Relaxed point defects in Ag25Bi3O18 (P-3)

Each is one defect in a periodic cell, named by the atoms that it adds and removes. Nearby atoms may have rearranged, and its site needn't be the most stable one. Unless it was free, the lattice is the bulk crystal's, which may come from another functional.

Ag in place of one Bi atom (Ag51Bi5O36, charge +4, atomic moments summing to 1.9 μB), loosely relaxed in r2SCAN:
92
Lattice="11.5903 0 0 5.7952 10.0375 0 0 0 12.551" pbc="T T T"
Ag 5.806 0 0.032
Ag 8.767 5.234 0.045
Ag 14.295 4.939 0.091
O 10.282 8.478 0.291
O 13.392 6.781 0.44
O 10.813 5.07 0.459
Ag 8.78 9.793 0.879
Ag 15.361 7.425 1.086
Ag 10.294 3.029 1.179
O 1.275 0.834 1.555
Ag 4.24 2.44 1.585
Ag 7.458 2.428 1.603
Ag 5.874 5.25 1.561
Ag 11.622 6.701 1.562
O 5.64 8.378 1.593
Ag 7.78 7.417 1.938
O 9.974 1.029 2.101
Ag 12.874 2.869 2.136
Ag 14.124 9.675 2.087
O 9.873 6.802 2.69
O 12.642 8.177 2.674
O 12.521 4.796 2.852
Ag 2.97 4.922 3.122
Ag 8.864 5.024 3.096
Ag 11.588 9.933 3.104
Bi 17.332 9.961 3.09
O 5.026 5.003 3.448
O 4.841 1.732 3.479
O 7.784 3.273 3.495
Ag 3.243 0.361 4.01
O 7.432 8.996 3.998
Ag 9.755 2.581 4.293
Ag 4.504 6.959 4.259
Ag 13.138 7.5 4.605
Ag 10.067 7.62 4.608
O 16.033 9.083 4.63
O 11.69 1.489 4.651
Ag 11.635 4.77 4.709
Bi 5.892 3.326 4.759
Ag 7.143 7.195 5.106
Ag 1.911 2.461 5.245
Ag 8.523 0.214 5.264
O 3.799 3.163 5.93
O 6.653 5.284 5.946
O 7.048 1.598 5.963
Ag 14.469 5.009 6.246
Ag 5.776 9.993 6.237
Ag 8.703 5.06 6.261
Ag 11.58 10.003 6.262
O 10.747 4.799 6.594
O 13.584 6.874 6.571
O 10.31 8.377 6.563
Ag 8.814 9.788 7.209
Ag 15.487 7.504 7.274
Ag 10.235 2.854 7.366
O 1.281 0.922 7.834
Bi 11.531 6.693 7.802
Ag 7.376 2.381 7.906
Ag 4.237 2.472 7.867
Ag 5.798 5.202 7.867
O 5.701 8.474 7.861
Ag 12.853 3.036 8.269
Ag 7.656 7.439 8.266
O 9.904 1.012 8.413
Ag 14.113 9.624 8.42
O 12.368 4.996 9.101
O 9.657 6.849 9.061
O 12.615 8.229 9.118
Bi 11.549 0.041 9.374
Ag 8.675 5.053 9.449
Ag 5.839 0.01 9.504
Ag 14.428 4.988 9.474
O 4.82 1.822 9.785
O 7.671 3.263 9.807
O 4.91 5.001 9.774
Ag 3.242 0.452 10.314
O 7.403 9.144 10.348
Ag 4.489 6.999 10.483
Ag 9.661 2.659 10.611
O 16.004 9.099 10.847
O 11.551 1.568 10.965
Ag 11.553 4.949 11.049
Ag 10.001 7.691 10.951
Bi 5.823 3.39 11.09
Ag 13.032 7.572 11.076
Ag 8.518 0.231 11.544
Ag 1.787 2.497 11.532
Ag 7.108 7.337 11.471
O 3.693 3.155 12.231
O 6.708 5.361 12.207
O 7.066 1.629 12.257
Ag 17.272 9.976 12.524

Ag in place of one Bi atom (Ag51Bi5O36, charge -2), loosely relaxed in r2SCAN:
92
Lattice="11.5903 0 0 5.7952 10.0375 0 0 0 12.551" pbc="T T T"
Ag 14.423 5.006 0.034
Ag 8.782 5.185 0.059
O 13.678 6.907 0.338
O 10.334 8.347 0.321
O 10.815 4.963 0.44
Ag 8.845 9.759 0.922
Ag 10.262 2.903 1.043
Ag 15.617 7.503 0.951
Ag 11.607 6.658 1.512
Ag 4.192 2.445 1.605
Ag 7.357 2.356 1.6
Ag 5.878 5.176 1.592
O 1.451 0.882 1.738
O 9.995 0.884 1.837
O 5.797 8.257 1.846
Ag 12.855 2.961 2.109
Ag 7.774 7.466 2.134
Ag 14.116 9.583 2.069
O 12.562 8.175 2.658
O 12.48 4.926 2.78
O 9.698 6.788 2.795
Bi 11.552 0.008 3.113
Ag 2.92 4.982 3.12
Ag 8.69 5.009 3.123
Ag 11.531 9.943 3.079
O 4.835 1.765 3.507
O 7.616 3.236 3.497
O 4.981 4.959 3.496
Ag 3.216 0.461 4.117
Ag 4.573 6.998 4.121
Ag 9.574 2.594 4.214
O 7.342 9.21 4.372
O 11.504 1.72 4.489
O 15.897 9.084 4.465
Ag 11.553 4.833 4.642
Ag 13.154 7.517 4.57
Ag 9.991 7.648 4.657
Bi 5.802 3.333 4.84
Ag 8.526 0.201 5.278
Ag 1.707 2.496 5.343
Ag 7.128 7.286 5.298
O 7.062 1.607 5.957
O 3.672 3.112 5.953
O 6.652 5.288 5.958
Ag 14.482 5.027 6.246
Ag 8.693 5.006 6.265
Ag 5.828 9.97 6.265
Ag 11.592 10.025 6.26
O 13.714 6.948 6.529
O 10.73 4.72 6.584
O 10.317 8.423 6.582
Ag 10.262 2.73 7.214
Ag 15.674 7.526 7.176
Ag 8.831 9.831 7.21
Bi 11.595 6.681 7.694
Ag 7.366 2.375 7.902
Ag 4.188 2.493 7.895
Ag 5.847 5.175 7.896
O 1.486 0.98 8.029
O 9.998 0.815 8.072
O 5.857 8.268 8.085
Ag 12.807 3.058 8.379
Ag 7.806 7.463 8.353
Ag 14.142 9.561 8.373
O 9.764 6.794 9.014
O 12.583 8.212 9.043
O 12.401 5.071 9.073
Ag 5.812 0.004 9.418
Bi 11.596 0.026 9.406
Ag 8.699 5.032 9.424
Ag 14.476 5.022 9.445
O 4.839 1.834 9.791
O 7.637 3.262 9.807
O 4.959 4.964 9.8
Ag 3.284 0.476 10.496
Ag 4.577 7 10.476
Ag 9.58 2.651 10.58
O 15.904 9.094 10.748
O 7.401 9.231 10.693
O 11.497 1.783 10.798
Ag 10.042 7.631 10.94
Ag 11.561 4.954 11.026
Ag 13.171 7.552 10.972
Bi 5.813 3.36 11.146
Ag 8.54 0.21 11.574
Ag 1.702 2.535 11.614
Ag 7.149 7.343 11.617
O 7.03 1.568 12.231
O 3.668 3.123 12.232
O 6.73 5.324 12.221
Ag 11.602 9.944 12.549
Ag 17.323 9.992 12.535

Ag in place of one Bi atom (Ag51Bi5O36, charge +3, atomic moments summing to 1 μB), loosely relaxed in r2SCAN:
92
Lattice="11.5903 0 0 5.7952 10.0375 0 0 0 12.551" pbc="T T T"
Ag 5.803 0.009 0.035
Ag 8.773 5.237 0.048
Ag 14.296 4.957 0.069
O 10.282 8.481 0.281
O 10.818 5.058 0.44
O 13.415 6.808 0.419
Ag 8.781 9.8 0.884
Ag 15.397 7.409 1.07
Ag 10.283 3.021 1.161
Ag 11.637 6.695 1.546
O 1.284 0.843 1.591
Ag 4.211 2.449 1.59
Ag 7.444 2.421 1.605
Ag 5.892 5.243 1.571
O 5.662 8.342 1.643
Ag 7.796 7.427 1.998
O 9.975 1.02 2.102
Ag 14.132 9.655 2.105
Ag 12.859 2.868 2.206
O 9.894 6.791 2.689
O 12.625 8.172 2.67
O 12.517 4.823 2.85
Ag 2.971 4.934 3.105
Ag 8.867 5.02 3.099
Ag 11.577 9.937 3.083
Bi 17.333 9.954 3.096
O 4.845 1.743 3.474
O 7.768 3.274 3.499
O 5.029 4.99 3.453
Ag 3.241 0.377 3.996
O 7.432 9.008 4.03
Ag 9.741 2.559 4.248
Ag 4.521 6.96 4.234
Ag 13.174 7.5 4.586
Ag 10.09 7.627 4.603
O 16.02 9.075 4.632
O 11.674 1.497 4.654
Ag 11.618 4.762 4.705
Bi 5.878 3.323 4.772
Ag 7.16 7.19 5.12
Ag 1.891 2.471 5.25
Ag 8.514 0.203 5.264
O 3.793 3.149 5.93
O 6.653 5.278 5.945
O 7.051 1.598 5.962
Ag 2.902 5.009 6.242
Ag 8.699 5.03 6.249
Ag 5.768 9.986 6.253
Ag 11.571 10.016 6.261
O 10.735 4.766 6.595
O 13.605 6.873 6.552
O 10.291 8.404 6.557
Ag 8.806 9.811 7.204
Ag 15.504 7.511 7.266
Ag 10.228 2.837 7.366
Bi 11.538 6.702 7.766
O 1.293 0.937 7.857
Ag 7.364 2.375 7.909
Ag 4.222 2.486 7.877
Ag 5.813 5.205 7.872
O 5.721 8.459 7.893
Ag 12.834 3.033 8.312
Ag 7.674 7.463 8.308
O 9.907 0.994 8.396
Ag 14.124 9.607 8.473
O 9.673 6.836 9.041
O 12.368 5.011 9.076
O 12.597 8.216 9.093
Bi 11.548 0.051 9.375
Ag 8.672 5.052 9.44
Ag 5.813 0.006 9.466
Ag 14.43 5.003 9.465
O 4.824 1.838 9.789
O 7.655 3.27 9.812
O 4.915 4.997 9.778
Ag 3.23 0.482 10.313
Ag 4.526 7.002 10.45
O 7.404 9.145 10.36
Ag 9.642 2.643 10.572
O 15.999 9.093 10.83
O 11.536 1.591 10.938
Ag 9.972 7.71 10.933
Ag 11.541 4.944 11.024
Ag 13.066 7.548 11.038
Bi 5.813 3.383 11.104
Ag 7.113 7.349 11.511
Ag 8.521 0.221 11.55
Ag 1.761 2.497 11.564
O 3.671 3.155 12.235
O 6.715 5.362 12.214
O 7.072 1.631 12.253
Ag 17.27 9.97 12.541

Ag in place of one O atom (Ag51Bi6O35, charge +1), loosely relaxed in r2SCAN:
92
Lattice="11.5903 0 0 5.7952 10.0375 0 0 0 12.551" pbc="T T T"
Ag 8.619 5.034 0.026
Ag 14.462 4.977 0.007
Ag 11.478 9.989 0.009
O 10.622 4.623 0.37
O 13.701 6.886 0.351
O 10.199 8.387 0.396
Ag 10.069 2.643 0.915
Ag 15.655 7.482 0.936
Ag 8.654 9.78 0.865
Bi 11.491 6.663 1.432
O 1.263 0.961 1.457
Ag 7.204 2.288 1.517
O 9.778 0.673 1.64
Ag 4.118 2.416 1.615
Ag 5.789 5.144 1.627
Ag 12.725 3.054 1.819
O 5.856 8.202 1.841
Ag 13.906 9.474 2
Ag 7.817 7.422 2.167
O 12.346 5.002 2.742
O 9.748 6.688 2.843
O 12.387 8.18 2.803
Bi 17.212 9.986 2.941
Ag 8.657 4.908 3.064
Ag 14.397 4.909 3.146
Ag 11.388 10.002 3.177
O 7.461 3.226 3.348
O 4.87 4.872 3.517
O 4.607 1.777 3.583
Ag 2.995 0.568 4.221
Ag 4.519 6.897 4.152
O 15.811 8.958 4.328
Ag 11.913 2.307 4.365
O 7.2 9.278 4.541
Ag 9.248 2.656 4.582
Ag 11.505 4.955 4.65
Ag 13.163 7.54 4.657
Ag 10.04 7.683 4.696
Bi 5.766 3.336 4.803
Ag 7.11 7.267 5.235
Ag 8.629 0.106 5.284
O 7.336 1.649 5.948
O 6.734 5.26 5.872
O 3.803 3.256 6.05
Ag 0.112 0.01 6.148
Ag 5.988 0.072 6.293
Ag 8.757 5.043 6.291
Ag 14.522 5.108 6.271
Ag 2.029 2.072 6.407
O 10.804 4.805 6.607
O 13.769 7.014 6.602
O 10.509 8.484 6.594
Ag 10.617 2.76 7.071
Ag 15.778 7.529 7.211
Ag 9.131 9.797 7.516
O 10.375 0.789 7.803
Ag 5.958 5.183 7.838
Bi 11.7 6.783 7.772
Ag 7.53 2.428 7.894
Ag 4.407 2.582 7.951
O 6.039 8.361 7.951
Ag 7.902 7.432 8.306
Ag 14.285 9.676 8.259
O 1.802 0.979 8.448
Ag 12.784 3.079 8.857
O 9.824 6.839 9.053
O 12.714 8.278 9.06
O 12.474 5.196 9.182
Ag 5.927 0.035 9.443
Ag 2.971 5.085 9.401
Bi 5.914 10.009 9.352
Ag 8.756 5.077 9.475
O 5.038 4.98 9.727
O 4.907 1.815 9.821
O 7.667 3.311 9.802
Ag 4.636 7.038 10.331
O 15.8 9.147 10.346
Ag 9.585 2.557 10.351
Ag 3.33 0.432 10.544
O 11.507 1.732 10.592
O 7.291 9.273 10.824
Ag 11.497 4.885 11.031
Ag 13.26 7.545 10.963
Ag 10.003 7.659 10.98
Bi 5.81 3.372 11.133
Ag 8.438 0.213 11.37
Ag 1.701 2.444 11.619
Ag 7.062 7.355 11.659
O 6.957 1.539 12.134
O 3.673 3.086 12.212
O 6.603 5.39 12.259
Ag 16.946 9.978 12.4

Ag in place of one O atom (Ag51Bi6O35, charge +3), loosely relaxed in r2SCAN:
92
Lattice="11.5903 0 0 5.7952 10.0375 0 0 0 12.551" pbc="T T T"
Ag 2.883 4.977 0.01
Ag 8.689 4.988 0
O 13.717 6.892 0.339
O 10.695 4.591 0.353
O 10.384 8.307 0.424
Ag 10.115 2.59 0.81
Ag 8.813 9.626 0.956
Ag 15.663 7.36 1.063
O 9.968 0.477 1.208
O 1.273 0.717 1.31
Ag 7.245 2.254 1.474
Bi 11.57 6.571 1.49
Ag 4.113 2.352 1.616
Ag 5.866 5.082 1.592
Ag 12.775 2.865 1.758
Ag 13.962 9.471 1.82
O 5.864 8.057 1.986
Ag 7.828 7.319 2.28
O 12.333 4.798 2.784
O 9.772 6.581 2.844
O 12.497 8.164 2.776
Ag 8.729 4.755 3.017
Bi 17.16 9.87 2.996
Ag 2.799 4.764 3.133
Ag 11.463 9.948 3.173
O 7.479 3.109 3.327
O 4.872 4.805 3.446
O 4.628 1.699 3.559
Ag 2.984 0.524 4.175
Ag 4.457 6.807 4.163
Ag 11.693 2.305 4.269
O 15.708 8.888 4.298
O 7.121 9.325 4.588
Ag 11.551 4.943 4.723
Ag 13.143 7.521 4.668
Ag 10 7.627 4.668
Ag 9.092 2.711 4.849
Bi 5.738 3.311 4.768
Ag 8.584 0.071 5.297
Ag 7.027 7.3 5.274
O 6.7 5.271 5.857
O 7.288 1.606 5.983
O 3.763 3.237 5.972
Ag 11.573 0.041 6.181
Ag 1.923 2.103 6.248
Ag 5.911 0.052 6.257
Ag 8.724 5.137 6.327
Ag 14.491 5.095 6.251
O 10.423 8.476 6.543
O 13.713 6.989 6.618
O 10.777 4.908 6.667
Ag 10.586 2.856 7.169
Ag 15.698 7.54 7.289
Ag 9.062 9.825 7.426
Ag 5.913 5.239 7.815
Bi 11.67 6.844 7.788
O 10.292 0.852 7.876
Ag 7.471 2.465 7.892
Ag 4.33 2.601 7.895
O 5.922 8.407 8.11
Ag 14.265 9.732 8.318
O 1.799 1.006 8.421
Ag 7.83 7.527 8.378
Ag 12.905 3.16 8.739
O 9.778 6.942 9.074
O 12.73 8.371 9.071
O 12.491 5.253 9.151
Bi 0.101 0.104 9.37
Ag 5.883 0.112 9.414
Ag 14.576 5.236 9.387
Ag 8.711 5.17 9.475
O 5.039 5.128 9.733
O 4.829 1.876 9.782
O 7.617 3.395 9.768
Ag 9.549 2.664 10.336
Ag 3.321 0.457 10.55
O 11.517 1.908 10.516
Ag 4.636 7.139 10.486
O 16.047 9.283 10.836
Ag 11.526 4.913 10.998
Ag 13.283 7.617 10.969
Ag 10.067 7.685 11.003
O 7.247 9.411 11.001
Bi 5.78 3.445 11.076
Ag 8.447 0.303 11.378
Ag 1.731 2.561 11.504
Ag 7.217 7.311 11.555
O 6.924 1.613 12.076
O 6.68 5.367 12.223
O 3.664 3.066 12.251
Ag 17.326 9.967 12.423
Ag 11.547 9.987 12.53

Bi in place of one Ag atom (Ag49Bi7O36, charge +2), loosely relaxed in r2SCAN:
92
Lattice="11.5903 0 0 5.7952 10.0375 0 0 0 12.551" pbc="T T T"
Bi 11.578 0.003 -0.001
O 10.723 4.759 0.367
O 13.694 6.908 0.364
O 10.352 8.405 0.357
Ag 8.966 9.82 1.147
Ag 10.182 2.862 1.17
Ag 15.605 7.396 1.167
Bi 11.588 6.69 1.498
Ag 7.303 2.377 1.589
Ag 4.188 2.517 1.586
Ag 5.882 5.142 1.581
O 10.128 0.766 1.719
O 1.384 0.879 1.702
O 5.858 8.4 1.707
Ag 12.852 3.031 2.032
Ag 7.778 7.448 2.079
Ag 14.138 9.62 2.071
O 12.427 5.034 2.799
O 9.729 6.794 2.798
O 12.607 8.246 2.797
Ag 5.817 0.02 3.143
Ag 8.656 5.028 3.138
Bi 0.003 0.007 3.228
Ag 2.899 4.988 3.151
O 4.828 1.845 3.484
O 7.584 3.255 3.488
O 4.974 4.943 3.477
Ag 3.302 0.493 4.221
Ag 9.524 2.618 4.22
Ag 4.579 6.944 4.211
O 11.485 1.766 4.411
O 15.922 9.067 4.414
O 7.386 9.255 4.4
Ag 11.525 4.837 4.687
Ag 13.246 7.575 4.686
Ag 10.015 7.661 4.69
Bi 5.795 3.354 4.839
Ag 8.571 0.212 5.294
Ag 1.691 2.515 5.302
Ag 7.125 7.335 5.316
O 7.087 1.595 5.934
O 3.632 3.099 5.933
O 6.672 5.354 5.933
Ag 0.015 0.002 6.276
Ag 5.799 0 6.272
Ag 2.903 5.02 6.276
Ag 8.696 5.015 6.273
O 10.719 4.679 6.616
O 13.76 6.94 6.62
O 10.304 8.444 6.613
Ag 10.265 2.7 7.236
Ag 15.702 7.524 7.253
Ag 8.822 9.826 7.26
Bi 11.593 6.684 7.709
Ag 7.371 2.376 7.859
Ag 4.141 2.462 7.868
Ag 5.865 5.199 7.863
O 10.007 0.778 8.144
O 5.908 8.275 8.142
O 1.476 0.972 8.151
Ag 12.81 3.095 8.34
Ag 7.865 7.423 8.338
Ag 14.083 9.547 8.325
O 12.413 5.097 9.072
O 9.803 6.78 9.06
O 12.556 8.194 9.064
Bi 5.795 10.033 9.327
Ag 8.729 5.007 9.407
Ag 14.487 5.051 9.398
Ag 11.563 10.017 9.403
O 4.959 5.003 9.75
O 4.775 1.79 9.757
O 7.654 3.241 9.752
Ag 3.25 0.416 10.504
Ag 9.604 2.593 10.478
Ag 4.534 7.006 10.515
O 11.523 1.641 10.848
O 15.99 9.158 10.835
O 7.248 9.281 10.855
Ag 11.504 4.897 10.968
Ag 13.195 7.521 10.963
Ag 10.079 7.658 10.959
Bi 5.796 3.347 11.053
Ag 8.409 0.218 11.395
Ag 1.776 2.644 11.387
Ag 7.199 7.184 11.397
O 7.029 1.63 12.192
O 3.688 3.132 12.185
O 6.666 5.279 12.183
Ag 5.792 -0.001 12.549
Ag 8.695 5.018 12.547
Ag 14.487 5.021 12.549

Bi in place of one Ag atom (Ag49Bi7O36, charge +4), loosely relaxed in r2SCAN:
92
Lattice="11.5903 0 0 5.7952 10.0375 0 0 0 12.551" pbc="T T T"
Ag 10.337 0.013 0.242
Ag 7.454 9.96 0.152
O 10.572 8.298 0.33
O 10.808 4.744 0.371
O 13.717 6.965 0.354
Ag 10.379 2.787 1.2
Ag 15.512 7.507 1.338
Ag 7.446 2.479 1.489
Ag 5.916 5.161 1.505
Bi 11.76 6.478 1.466
Ag 4.263 2.43 1.566
Ag 7.769 7.386 1.799
O 1.666 0.734 2.095
O 5.752 8.108 2.203
O 10.143 0.834 2.253
Ag 12.96 2.821 2.319
Bi 10.335 9.387 2.371
Ag 14.016 9.841 2.448
O 9.789 7.005 2.737
O 12.561 4.863 2.839
O 12.307 8.595 2.761
Ag 3.052 4.951 3.054
Ag 8.785 5.136 3.165
O 4.973 1.462 3.31
O 7.846 3.25 3.405
O 5.095 4.952 3.411
Bi 5.979 9.876 3.353
Ag 9.771 2.572 4.229
Ag 4.571 6.918 4.32
Bi 5.939 3.217 4.62
Ag 13.054 7.787 4.625
O 7.571 9.1 4.561
Ag 3.462 0.535 4.712
Ag 11.613 4.799 4.7
Ag 10.01 7.501 4.817
O 11.607 1.478 4.873
O 16.187 9.039 4.939
Ag 7.175 7.126 5.255
Ag 8.669 0.221 5.386
Ag 1.78 2.559 5.362
O 3.762 3.176 5.779
O 6.706 5.119 5.83
O 7.141 1.589 5.909
Ag 14.51 5.077 6.118
Ag 8.738 4.919 6.216
Ag 11.662 10.031 6.288
Ag 5.841 9.989 6.437
O 13.609 6.934 6.487
O 10.773 4.736 6.6
O 10.403 8.423 6.677
Ag 15.564 7.457 7.279
Ag 10.292 2.812 7.388
Ag 8.898 9.746 7.405
Ag 4.191 2.518 7.729
Ag 5.848 5.181 7.727
Ag 7.423 2.386 7.841
Bi 11.585 6.669 7.77
O 1.34 0.869 7.919
O 5.767 8.491 8.007
O 9.964 0.938 8.335
Ag 14.128 9.586 8.306
Ag 12.895 3 8.372
Ag 7.65 7.437 8.395
O 9.673 6.843 9.029
O 12.448 5.021 9.056
O 12.608 8.214 9.052
Ag 5.794 0.001 9.316
Ag 14.509 5.074 9.333
Ag 8.686 5.037 9.363
Bi 11.543 0.118 9.529
O 4.8 1.836 9.625
O 4.984 5.143 9.627
O 7.701 3.235 9.752
Ag 3.255 0.504 10.273
Ag 4.547 7.117 10.347
Ag 9.681 2.729 10.557
O 11.663 1.878 10.71
O 7.382 9.223 10.658
O 15.896 9.207 10.812
Ag 8.198 0.435 11.042
Bi 5.792 3.422 10.952
Ag 11.598 4.887 10.968
Ag 10.05 7.612 10.955
Ag 13.249 7.614 10.959
Ag 7.141 7.206 11.43
Ag 1.878 2.618 11.526
O 6.732 5.238 12.13
O 6.844 1.772 12.157
O 3.792 3.199 12.221
Ag 5.735 0.026 12.322
Ag 8.765 4.988 12.537
Ag 3.019 5.11 12.502

Bi in place of one Ag atom (Ag49Bi7O36, charge +1, atomic moments summing to 0.9 μB), loosely relaxed in r2SCAN:
92
Lattice="11.5903 0 0 5.7952 10.0375 0 0 0 12.551" pbc="T T T"
Ag 5.79 0 -0.001
Ag 2.898 5.022 0
Ag 8.695 5.017 -0.001
O 10.722 4.774 0.369
O 13.684 6.901 0.366
O 10.364 8.4 0.358
Ag 10.183 2.863 1.143
Ag 15.607 7.394 1.139
Ag 8.97 9.819 1.124
Bi 11.588 6.69 1.487
Ag 7.298 2.379 1.588
Ag 4.193 2.522 1.584
Ag 5.88 5.14 1.581
O 10.099 0.781 1.668
O 1.42 0.898 1.659
O 5.858 8.363 1.668
Ag 12.847 3.016 2.053
Ag 7.773 7.454 2.085
Ag 14.154 9.62 2.088
O 12.438 5.024 2.79
O 9.72 6.792 2.793
O 12.612 8.258 2.792
Ag 5.816 0.03 3.135
Ag 2.912 4.99 3.141
Ag 8.653 5.02 3.129
Bi 0.006 0.006 3.222
O 4.818 1.847 3.487
O 7.586 3.246 3.491
O 4.984 4.954 3.484
Ag 3.286 0.502 4.208
Ag 9.52 2.601 4.209
Ag 4.595 6.956 4.2
O 11.478 1.79 4.446
O 7.406 9.244 4.441
O 15.903 9.058 4.452
Ag 11.532 4.845 4.681
Ag 13.241 7.573 4.682
Ag 10.019 7.66 4.686
Bi 5.794 3.354 4.853
Ag 8.56 0.2 5.32
Ag 1.681 2.534 5.325
Ag 7.148 7.327 5.34
O 7.077 1.599 5.936
O 3.637 3.104 5.935
O 6.67 5.342 5.939
Ag 0.015 0.003 6.276
Ag 5.798 -0.001 6.273
Ag 2.899 5.019 6.276
Ag 8.694 5.018 6.273
O 10.719 4.694 6.608
O 13.751 6.935 6.617
O 10.312 8.439 6.611
Ag 10.242 2.709 7.203
Ag 15.709 7.505 7.22
Ag 8.833 9.838 7.231
Bi 11.593 6.684 7.698
Ag 7.365 2.378 7.863
Ag 4.148 2.466 7.87
Ag 5.856 5.189 7.867
O 9.978 0.793 8.088
O 1.5 0.987 8.097
O 5.914 8.243 8.089
Ag 7.867 7.438 8.346
Ag 14.1 9.537 8.341
Ag 12.793 3.083 8.354
O 12.403 5.085 9.067
O 9.799 6.791 9.057
O 12.567 8.192 9.061
Bi 17.381 10.033 9.327
Ag 8.734 5.014 9.416
Ag 14.475 5.049 9.409
Ag 11.566 10.008 9.412
O 4.771 1.779 9.762
O 7.665 3.243 9.757
O 4.949 5.015 9.759
Ag 3.231 0.419 10.485
Ag 9.608 2.585 10.474
Ag 4.542 7.021 10.494
O 11.521 1.69 10.902
O 15.948 9.131 10.898
O 7.292 9.257 10.917
Ag 11.505 4.9 10.97
Ag 13.19 7.515 10.965
Ag 10.086 7.655 10.962
Bi 5.797 3.348 11.061
Ag 8.406 0.217 11.427
Ag 1.775 2.648 11.422
Ag 7.201 7.179 11.428
O 7.015 1.635 12.194
O 3.701 3.141 12.186
O 6.667 5.262 12.185
Bi 11.582 0.002 12.539

Bi in place of one Ag atom (Ag49Bi7O36, charge -1, atomic moments summing to 0.9 μB), loosely relaxed in r2SCAN:
92
Lattice="11.5903 0 0 5.7952 10.0375 0 0 0 12.551" pbc="T T T"
Bi 11.569 0.003 0.003
Ag 2.903 5.021 0.001
Ag 11.594 10.032 0.001
O 10.72 4.806 0.368
O 13.669 6.889 0.368
O 10.391 8.382 0.354
Ag 10.176 2.877 1.107
Ag 15.61 7.388 1.09
Ag 8.979 9.818 1.065
O 1.486 0.961 1.528
Bi 11.591 6.69 1.491
O 10.018 0.822 1.597
Ag 7.298 2.387 1.592
Ag 4.2 2.514 1.583
Ag 5.869 5.129 1.578
O 5.877 8.276 1.582
Ag 12.837 3.01 2.048
Ag 7.779 7.455 2.048
Ag 14.159 9.617 2.065
O 12.438 5.006 2.79
O 9.709 6.805 2.784
O 12.63 8.267 2.792
Ag 5.822 0.029 3.142
Ag 2.911 4.984 3.145
Ag 8.65 5.031 3.139
Bi 0.013 0.009 3.254
O 4.804 1.833 3.49
O 7.597 3.249 3.498
O 4.982 4.963 3.49
Ag 3.276 0.493 4.198
Ag 9.527 2.604 4.206
Ag 4.594 6.967 4.192
O 11.468 1.847 4.519
O 15.869 9.032 4.525
O 7.449 9.232 4.55
Ag 11.54 4.863 4.691
Ag 13.23 7.572 4.689
Ag 10.034 7.656 4.683
Bi 5.793 3.351 4.857
Ag 8.542 0.204 5.329
Ag 1.689 2.557 5.33
Ag 7.167 7.297 5.343
O 7.061 1.612 5.935
O 3.654 3.115 5.929
O 6.667 5.309 5.93
Ag 2.902 5.021 6.277
Ag 8.693 5.014 6.273
Ag 11.598 10.035 6.277
Ag 17.372 10.028 6.278
O 10.719 4.725 6.62
O 13.739 6.926 6.623
O 10.336 8.425 6.615
Ag 10.221 2.738 7.219
Ag 15.702 7.484 7.23
Ag 8.852 9.831 7.216
Bi 11.594 6.685 7.693
Ag 7.355 2.377 7.869
Ag 4.16 2.464 7.863
Ag 5.847 5.169 7.859
O 9.946 0.805 8.03
O 1.52 1.011 7.999
O 5.916 8.197 8.06
Ag 12.799 3.073 8.348
Ag 7.858 7.439 8.356
Ag 14.11 9.544 8.358
O 9.787 6.787 9.049
O 12.404 5.071 9.061
O 12.578 8.201 9.063
Bi 11.592 0.006 9.309
Ag 8.735 5.004 9.403
Ag 14.474 5.045 9.412
Ag 11.558 10.004 9.408
O 4.755 1.768 9.761
O 7.678 3.231 9.766
O 4.949 5.022 9.759
Ag 3.227 0.425 10.503
Ag 9.607 2.59 10.511
Ag 4.549 7.027 10.475
O 15.887 9.085 10.938
O 11.507 1.765 10.984
Ag 11.517 4.909 10.972
Ag 13.187 7.518 10.967
Ag 10.084 7.646 10.956
O 7.359 9.24 11.005
Bi 5.797 3.346 11.062
Ag 8.401 0.217 11.455
Ag 1.778 2.656 11.465
Ag 7.197 7.178 11.465
O 6.999 1.647 12.194
O 3.723 3.152 12.184
O 6.662 5.238 12.18
Ag 8.691 5.023 12.545
